Relaxed structures: F-43m LiZnN(100) on Fd-3m Gd2Ti2O7(100)

4 cells of LiZnN(100) on 1 of Gd2Ti2O7(100), with [01-1] along [011]; the film is strained by +4.2% and +4.2% in the plane and −1.2% along its normal. The learned potential PET-MAD placed the film on the substrate, for up to three pairs of terminations. DFT then relaxed up to 6 Å on each side of the interface, with the rest of the substrate held and the rest of the film rigid, and the same atoms of each slab alone.

The interface (16 Gd, 36 Li, 36 N, 56 O, 16 Ti and 36 Zn atoms), relaxed in r2SCAN+rVV10:
196
Lattice="7.1646 0 0 0 7.1646 0 0 0 56" pbc="T T F"
O 5.513 2.291 6.593
Gd 5.752 0.437 7.845
Ti 5.379 3.554 7.847
O 6.356 5.143 8.33
O 3.74 3.996 8.448
O 3.885 0.129 8.747
O 1.278 2.473 8.873
O 5.597 2.273 9.121
O 0.008 0.127 9.478
Gd 3.258 2.054 9.71
Ti 7.054 5.514 10.103
Gd 3.554 5.621 10.108
Ti 0.162 1.99 10.153
O 0 3.735 11.004
O 5.591 5.749 11.137
O 1.519 5.792 11.075
O 1.574 1.573 11.332
O 3.566 3.656 11.262
O 5.838 1.506 11.487
O 3.573 7.155 11.88
Gd 5.361 3.546 12.533
Ti 1.835 0.036 12.597
Ti 5.386 0.123 12.576
Gd 1.836 3.604 12.597
O 0 0 13.362
O 2.122 1.461 13.83
O 5.043 1.461 13.83
O 0 3.582 13.83
O 2.122 5.704 13.83
O 5.043 5.704 13.83
O 3.582 3.582 14.297
Gd 0 1.791 15.096
Ti 3.582 1.791 15.096
Gd 0 5.373 15.096
Ti 3.582 5.373 15.096
O 3.582 0 15.895
O 0 0 16.363
O 2.122 2.122 16.363
O 5.043 2.122 16.363
O 2.122 5.043 16.363
O 5.043 5.043 16.363
O 0 3.582 16.83
Gd 1.791 0 17.629
Gd 5.373 0 17.629
Ti 1.791 3.582 17.629
Ti 5.373 3.582 17.629
O 3.582 3.582 18.428
O 3.582 0 18.896
O 1.461 2.122 18.896
O 5.704 2.122 18.896
O 1.461 5.043 18.896
O 5.704 5.043 18.896
O 0 0 19.363
Ti 0 1.791 20.162
Gd 3.582 1.791 20.162
Ti 0 5.373 20.162
Gd 3.582 5.373 20.162
O 0 3.582 20.961
O 1.461 1.461 21.429
O 5.704 1.461 21.429
O 3.582 3.582 21.429
O 1.461 5.704 21.429
O 5.704 5.704 21.429
O 3.582 0 21.896
Ti 5.363 7.138 22.642
Gd 1.771 3.574 22.684
Gd 5.366 3.581 22.705
Ti 1.805 7.043 22.737
O 7.157 0.015 23.376
O 0.007 3.576 23.937
O 5.054 5.715 23.879
O 5.084 1.512 24.028
O 2.079 5.715 24.042
O 2.013 1.428 24.121
O 3.499 3.551 24.271
Ti 3.546 1.696 25.125
Gd 7.108 1.683 25.09
Gd 7.056 5.477 25.104
Ti 3.83 5.147 25.316
O 3.667 7.098 25.821
O 5.351 4.438 26.085
O 6.663 0.023 26.374
O 3.35 2.323 26.814
O 3.089 4.95 27.021
O 0.739 2.089 27.176
O 0.657 4.936 27.228
Li 5.024 7.002 27.207
Gd 1.816 6.977 27.389
Li 4.56 3.594 27.536
Ti 1.907 3.529 27.675
Zn 6.41 1.658 28.402
Zn 6.313 5.161 28.393
N 5.744 3.405 29.23
N 5.783 7.01 29.18
N 2.132 3.465 29.443
N 2.136 7.053 29.459
Li 2.171 1.663 30.266
Li 2.182 5.265 30.274
Zn 3.934 7.051 30.264
Zn 3.975 3.455 30.379
Zn 0.387 7.039 30.419
Zn 0.319 3.457 30.464
Li 5.652 1.642 30.568
Li 5.663 5.322 30.586
N 0.3 1.667 31.622
N 3.938 1.668 31.594
N 0.301 5.234 31.622
N 3.941 5.229 31.591
Li 3.915 7.026 32.739
Zn 2.125 1.646 32.761
Li 0.338 3.442 32.834
Li 3.896 3.443 32.79
Zn 2.124 5.242 32.764
Li 0.316 7.026 32.812
Zn 5.694 1.662 32.859
Zn 5.694 5.222 32.865
N 2.12 3.445 34.006
N 5.703 3.445 34.006
N 2.12 7.027 34.006
N 5.703 7.027 34.006
Li 2.12 1.654 35.207
Li 5.703 1.654 35.207
Zn 0.329 3.445 35.207
Zn 3.911 3.445 35.207
Li 2.12 5.236 35.207
Li 5.703 5.236 35.207
Zn 0.329 7.027 35.207
Zn 3.911 7.027 35.207
N 0.329 1.654 36.408
N 3.911 1.654 36.408
N 0.329 5.236 36.408
N 3.911 5.236 36.408
Zn 2.12 1.654 37.609
Zn 5.703 1.654 37.609
Li 0.329 3.445 37.609
Li 3.911 3.445 37.609
Zn 2.12 5.236 37.609
Zn 5.703 5.236 37.609
Li 0.329 7.027 37.609
Li 3.911 7.027 37.609
N 2.12 3.445 38.81
N 5.703 3.445 38.81
N 2.12 7.027 38.81
N 5.703 7.027 38.81
Li 2.12 1.654 40.011
Li 5.703 1.654 40.011
Zn 0.329 3.445 40.011
Zn 3.911 3.445 40.011
Li 2.12 5.236 40.011
Li 5.703 5.236 40.011
Zn 0.329 7.027 40.011
Zn 3.911 7.027 40.011
N 0.329 1.654 41.212
N 3.911 1.654 41.212
N 0.329 5.236 41.212
N 3.911 5.236 41.212
Zn 2.12 1.654 42.412
Zn 5.703 1.654 42.412
Li 0.329 3.445 42.412
Li 3.911 3.445 42.412
Zn 2.12 5.236 42.412
Zn 5.703 5.236 42.412
Li 0.329 7.027 42.412
Li 3.911 7.027 42.412
N 2.12 3.445 43.613
N 5.703 3.445 43.613
N 2.12 7.027 43.613
N 5.703 7.027 43.613
Zn 0.303 3.443 44.663
Zn 0.303 7.026 44.663
Li 5.717 1.652 44.806
Li 5.717 5.235 44.806
Li 2.137 1.651 44.881
Li 2.137 5.234 44.881
Zn 3.971 3.444 44.964
Zn 3.971 7.027 44.964
N 0.364 1.654 45.892
N 0.364 5.237 45.892
N 4.064 1.655 46.133
N 4.064 5.237 46.133
Li 0.824 3.446 46.775
Li 0.824 7.028 46.775
Zn 5.965 1.653 47.167
Zn 5.965 5.236 47.167
Zn 2.432 1.655 47.477
Zn 2.432 5.237 47.477
Li 4.112 3.445 47.634
Li 4.112 7.027 47.634
N 2.192 3.446 48.286
N 2.192 7.029 48.286
N 5.86 3.45 48.591
N 5.86 7.032 48.591
Zn 0.5 3.446 49.015
Zn 0.5 7.028 49.015
Li 5.339 1.659 49.509
Li 5.339 5.241 49.509

The strained slab of F-43m LiZnN(100) alone (36 Li, 36 N and 36 Zn atoms), relaxed in r2SCAN+rVV10:
108
Lattice="7.1646 0 0 0 7.1646 0 0 0 34.56" pbc="T T F"
Zn 5.815 0.485 6.627
Zn 5.815 4.067 6.628
Li 3.534 2.559 6.775
Li 3.534 6.139 6.782
N 5.593 2.278 6.898
N 5.596 5.861 6.899
Li 1.073 1.931 7.072
Li 1.071 5.515 7.069
N 2.012 0.107 7.482
N 2.013 3.689 7.482
Zn 3.172 0.815 8.754
Zn 3.174 4.39 8.757
Li 5.571 2.093 8.891
Li 5.567 5.679 8.892
Zn 0.741 3.575 9.014
Zn 0.743 7.155 9.015
N 0.27 1.756 10.018
N 0.27 5.338 10.018
N 3.982 1.675 10.163
N 3.982 5.255 10.164
Li 3.959 3.436 11.106
Li 3.961 7.019 11.103
Zn 2.138 1.697 11.183
Zn 2.14 5.281 11.183
Zn 5.708 1.624 11.259
Li 0.284 3.429 11.308
Zn 5.708 5.204 11.259
Li 0.282 7.01 11.308
N 2.109 3.445 12.424
N 5.692 3.445 12.424
N 2.109 7.027 12.424
N 5.692 7.027 12.424
Li 2.109 1.654 13.625
Li 5.692 1.654 13.625
Zn 0.318 3.445 13.625
Zn 3.9 3.445 13.625
Li 2.109 5.236 13.625
Li 5.692 5.236 13.625
Zn 0.318 7.027 13.625
Zn 3.9 7.027 13.625
N 0.318 1.654 14.826
N 3.9 1.654 14.826
N 0.318 5.236 14.826
N 3.9 5.236 14.826
Zn 2.109 1.654 16.026
Zn 5.692 1.654 16.026
Li 0.318 3.445 16.026
Li 3.9 3.445 16.026
Zn 2.109 5.236 16.026
Zn 5.692 5.236 16.026
Li 0.318 7.027 16.026
Li 3.9 7.027 16.026
N 2.109 3.445 17.227
N 5.692 3.445 17.227
N 2.109 7.027 17.227
N 5.692 7.027 17.227
Li 2.109 1.654 18.428
Li 5.692 1.654 18.428
Zn 0.318 3.445 18.428
Zn 3.9 3.445 18.428
Li 2.109 5.236 18.428
Li 5.692 5.236 18.428
Zn 0.318 7.027 18.428
Zn 3.9 7.027 18.428
N 0.318 1.654 19.629
N 3.9 1.654 19.629
N 0.318 5.236 19.629
N 3.9 5.236 19.629
Zn 2.109 1.654 20.83
Zn 5.692 1.654 20.83
Li 0.318 3.445 20.83
Li 3.9 3.445 20.83
Zn 2.109 5.236 20.83
Zn 5.692 5.236 20.83
Li 0.318 7.027 20.83
Li 3.9 7.027 20.83
N 2.109 3.445 22.031
N 5.692 3.445 22.031
N 2.109 7.027 22.031
N 5.692 7.027 22.031
Zn 0.292 3.443 23.08
Zn 0.292 7.026 23.08
Li 5.706 1.653 23.224
Li 5.706 5.235 23.224
Li 2.126 1.651 23.299
Li 2.126 5.234 23.299
Zn 3.96 3.444 23.381
Zn 3.96 7.027 23.381
N 0.353 1.654 24.31
N 0.353 5.237 24.31
N 4.053 1.655 24.55
N 4.053 5.237 24.55
Li 0.813 3.446 25.192
Li 0.813 7.028 25.192
Zn 5.953 1.653 25.584
Zn 5.953 5.236 25.584
Zn 2.42 1.655 25.894
Zn 2.42 5.238 25.894
Li 4.101 3.445 26.051
Li 4.101 7.027 26.051
N 2.18 3.447 26.703
N 2.18 7.029 26.703
N 5.849 3.45 27.008
N 5.849 7.033 27.008
Zn 0.489 3.446 27.433
Zn 0.489 7.029 27.433
Li 5.328 1.659 27.926
Li 5.328 5.241 27.926

The interface (16 Gd, 36 Li, 36 N, 56 O, 16 Ti and 36 Zn atoms), relaxed in r2SCAN+rVV10:
196
Lattice="7.1646 0 0 0 7.1646 0 0 0 56" pbc="T T F"
O 5.03 2.014 6.58
O 5.033 5.145 6.576
Ti 4.949 3.58 7.485
Gd 5.477 7.16 7.495
O 3.422 3.583 8.613
O 3.854 -0.001 8.826
O 5.863 2.287 8.896
O 5.864 4.877 8.894
O 7.136 7.164 9.324
Gd 3.678 1.801 9.99
Gd 3.675 5.367 9.992
Ti 6.974 1.732 10.171
Ti 6.972 5.425 10.174
O 0.037 3.582 10.949
O 1.577 1.48 11.112
O 1.576 5.686 11.112
O 5.633 1.466 11.358
O 3.62 3.581 11.356
O 5.631 5.698 11.357
O 3.606 7.163 11.87
Ti 1.885 0 12.46
Gd 1.781 3.582 12.482
Gd 5.349 3.583 12.601
Ti 5.394 0 12.702
O 0 0 13.349
O 2.122 1.461 13.817
O 5.043 1.461 13.817
O 0 3.582 13.817
O 2.122 5.704 13.817
O 5.043 5.704 13.817
O 3.582 3.582 14.285
Gd 0 1.791 15.083
Ti 3.582 1.791 15.083
Gd 0 5.373 15.083
Ti 3.582 5.373 15.083
O 3.582 0 15.883
O 0 0 16.35
O 2.122 2.122 16.35
O 5.043 2.122 16.35
O 2.122 5.043 16.35
O 5.043 5.043 16.35
O 0 3.582 16.818
Gd 1.791 0 17.617
Gd 5.373 0 17.617
Ti 1.791 3.582 17.617
Ti 5.373 3.582 17.617
O 3.582 3.582 18.416
O 3.582 0 18.883
O 1.461 2.122 18.883
O 5.704 2.122 18.883
O 1.461 5.043 18.883
O 5.704 5.043 18.883
O 0 0 19.351
Ti 0 1.791 20.15
Gd 3.582 1.791 20.15
Ti 0 5.373 20.15
Gd 3.582 5.373 20.15
O 0 3.582 20.949
O 1.461 1.461 21.416
O 5.704 1.461 21.416
O 3.582 3.582 21.416
O 1.461 5.704 21.416
O 5.704 5.704 21.416
O 3.582 0 21.884
Ti 5.368 0.001 22.625
Gd 1.774 3.559 22.663
Gd 5.373 3.586 22.7
Ti 1.74 7.136 22.674
O 7.148 7.15 23.3
O 0.028 3.62 23.829
O 5.079 1.499 24
O 5.063 5.678 23.965
O 1.966 1.462 24.123
O 2.062 5.706 24.065
O 3.514 3.558 24.268
Ti 3.545 1.739 25.063
Ti 3.617 5.319 25.122
Gd 7.092 5.492 25.12
Gd 7.006 1.94 25.307
O 3.603 7.124 25.752
O 6.032 3.798 26.165
O 6.688 0.064 26.37
O 3.44 2.229 26.825
O 3.605 4.846 26.887
O 1.097 5.083 27.096
O 0.905 2.19 27.306
Gd 1.906 0.078 27.425
Li 4.762 3.417 27.404
Li 5.162 6.89 27.431
Ti 2.218 3.594 27.656
Zn 6.678 4.606 28.012
Zn 6.548 1.687 28.492
N 5.984 0.016 29.29
N 5.948 3.438 29.309
N 2.389 3.592 29.417
N 2.377 0.016 29.465
Zn 4.168 0.032 30.297
Li 2.376 1.78 30.295
Li 2.428 5.396 30.257
Li 5.902 5.43 30.318
Zn 4.199 3.569 30.426
Zn 0.594 7.121 30.401
Zn 0.564 3.575 30.51
Li 5.893 1.74 30.636
N 4.17 1.819 31.636
N 0.565 5.357 31.612
N 4.188 5.361 31.581
N 0.566 1.81 31.651
Li 0.579 0.011 32.807
Li 4.171 0.014 32.757
Zn 2.376 1.798 32.773
Li 4.154 3.59 32.816
Zn 2.386 5.386 32.755
Zn 5.947 5.372 32.769
Zn 5.959 1.814 32.891
Li 0.596 3.6 32.858
N 2.374 0.011 34.009
N 5.957 0.011 34.009
N 2.374 3.594 34.009
N 5.957 3.594 34.009
Zn 0.583 0.011 35.21
Zn 4.166 0.011 35.21
Li 2.374 1.802 35.21
Li 5.957 1.802 35.21
Zn 0.583 3.594 35.21
Zn 4.166 3.594 35.21
Li 2.374 5.385 35.21
Li 5.957 5.385 35.21
N 0.583 1.802 36.411
N 4.166 1.802 36.411
N 0.583 5.385 36.411
N 4.166 5.385 36.411
Li 0.583 0.011 37.612
Li 4.166 0.011 37.612
Zn 2.374 1.802 37.612
Zn 5.957 1.802 37.612
Li 0.583 3.594 37.612
Li 4.166 3.594 37.612
Zn 2.374 5.385 37.612
Zn 5.957 5.385 37.612
N 2.374 0.011 38.813
N 5.957 0.011 38.813
N 2.374 3.594 38.813
N 5.957 3.594 38.813
Zn 0.583 0.011 40.014
Zn 4.166 0.011 40.014
Li 2.374 1.802 40.014
Li 5.957 1.802 40.014
Zn 0.583 3.594 40.014
Zn 4.166 3.594 40.014
Li 2.374 5.385 40.014
Li 5.957 5.385 40.014
N 0.583 1.802 41.215
N 4.166 1.802 41.215
N 0.583 5.385 41.215
N 4.166 5.385 41.215
Li 0.583 0.011 42.415
Li 4.166 0.011 42.415
Zn 2.374 1.802 42.415
Zn 5.957 1.802 42.415
Li 0.583 3.594 42.415
Li 4.166 3.594 42.415
Zn 2.374 5.385 42.415
Zn 5.957 5.385 42.415
N 2.374 0.011 43.616
N 5.957 0.011 43.616
N 2.374 3.594 43.616
N 5.957 3.594 43.616
Zn 0.557 0.01 44.666
Zn 0.557 3.592 44.666
Li 5.971 1.801 44.809
Li 5.971 5.384 44.809
Li 2.391 1.8 44.884
Li 2.391 5.383 44.884
Zn 4.225 0.011 44.967
Zn 4.225 3.593 44.967
N 0.618 1.803 45.895
N 0.618 5.385 45.895
N 4.318 1.804 46.136
N 4.318 5.386 46.136
Li 1.078 0.012 46.777
Li 1.078 3.594 46.777
Zn 6.219 1.802 47.17
Zn 6.219 5.384 47.17
Zn 2.686 1.804 47.48
Zn 2.686 5.386 47.48
Li 4.366 0.012 47.637
Li 4.366 3.594 47.637
N 2.446 0.013 48.289
N 2.446 3.595 48.289
N 6.115 0.017 48.593
N 6.115 3.599 48.593
Zn 0.754 0.013 49.018
Zn 0.754 3.595 49.018
Li 5.593 1.808 49.512
Li 5.593 5.39 49.512
